Relaxed structures: CF on BiTeCl

In the stack, the two sheets are strained by up to about 3% to share a cell.

The stack (Bi7C38Cl7F38Te7), relaxed in r2SCAN+rVV10:
97
Lattice="11.2325 0 0 5.6162 9.7276 0 0 0 23.5303" pbc="T T F"
Te 2.407 0.463 7
Te 9.628 1.853 7
Te 5.616 3.243 7
Te 12.837 4.632 7
Te 8.825 6.022 7
Te 4.814 7.412 7
Te 12.035 8.801 7
Bi 0 0 8.767
Bi 7.221 1.39 8.767
Bi 3.209 2.779 8.767
Bi 10.43 4.169 8.767
Bi 6.419 5.559 8.767
Bi 13.639 6.948 8.767
Bi 9.628 8.338 8.767
Cl 4.813 0.926 10.389
Cl 12.035 2.317 10.388
Cl 8.025 3.706 10.387
Cl 4.011 5.096 10.389
Cl 11.232 6.485 10.386
Cl 7.221 7.873 10.388
Cl 14.441 9.265 10.389
F 10.065 -0.001 13.294
F 3.266 0.511 13.293
F 7.7 1.023 13.293
F 0.901 1.535 13.296
F 5.335 2.048 13.294
F 9.769 2.559 13.293
F 2.97 3.071 13.292
F 7.404 3.583 13.296
F 11.838 4.095 13.293
F 5.04 4.607 13.294
F 9.473 5.119 13.293
F 13.907 5.631 13.293
F 7.109 6.143 13.293
F 11.543 6.656 13.297
F 4.744 7.167 13.292
F 9.178 7.679 13.293
F 13.611 8.191 13.294
F 6.813 8.704 13.295
F 11.247 9.215 13.293
C 10.065 -0.001 14.67
C 3.266 0.511 14.67
C 7.7 1.024 14.67
C 0.901 1.535 14.671
C 5.335 2.047 14.67
C 9.769 2.559 14.67
C 2.97 3.071 14.67
C 7.404 3.583 14.671
C 11.838 4.095 14.67
C 5.04 4.607 14.67
C 9.473 5.119 14.67
C 13.907 5.631 14.67
C 7.108 6.143 14.67
C 11.543 6.655 14.672
C 4.744 7.167 14.669
C 9.178 7.679 14.67
C 13.612 8.191 14.67
C 6.813 8.703 14.671
C 11.247 9.215 14.67
C 0.31 0.17 15.154
C 4.744 0.682 15.153
C 9.178 1.194 15.154
C 2.379 1.706 15.154
C 6.813 2.218 15.154
C 11.247 2.73 15.154
C 4.448 3.242 15.154
C 8.882 3.754 15.154
C 13.316 4.266 15.153
C 6.517 4.777 15.154
C 10.951 5.29 15.154
C 4.153 5.802 15.154
C 8.586 6.314 15.153
C 13.02 6.826 15.154
C 6.222 7.338 15.153
C 10.656 7.849 15.154
C 15.09 8.362 15.154
C 8.291 8.874 15.154
C 12.725 9.386 15.154
F 0.31 0.17 16.531
F 4.744 0.682 16.53
F 9.178 1.194 16.53
F 2.379 1.706 16.531
F 6.813 2.218 16.531
F 11.247 2.73 16.53
F 4.448 3.242 16.531
F 8.882 3.754 16.531
F 13.316 4.266 16.53
F 6.517 4.778 16.531
F 10.951 5.289 16.531
F 4.153 5.802 16.53
F 8.586 6.314 16.53
F 13.021 6.826 16.531
F 6.222 7.338 16.53
F 10.656 7.85 16.531
F 15.089 8.362 16.53
F 8.291 8.874 16.53
F 12.725 9.386 16.531
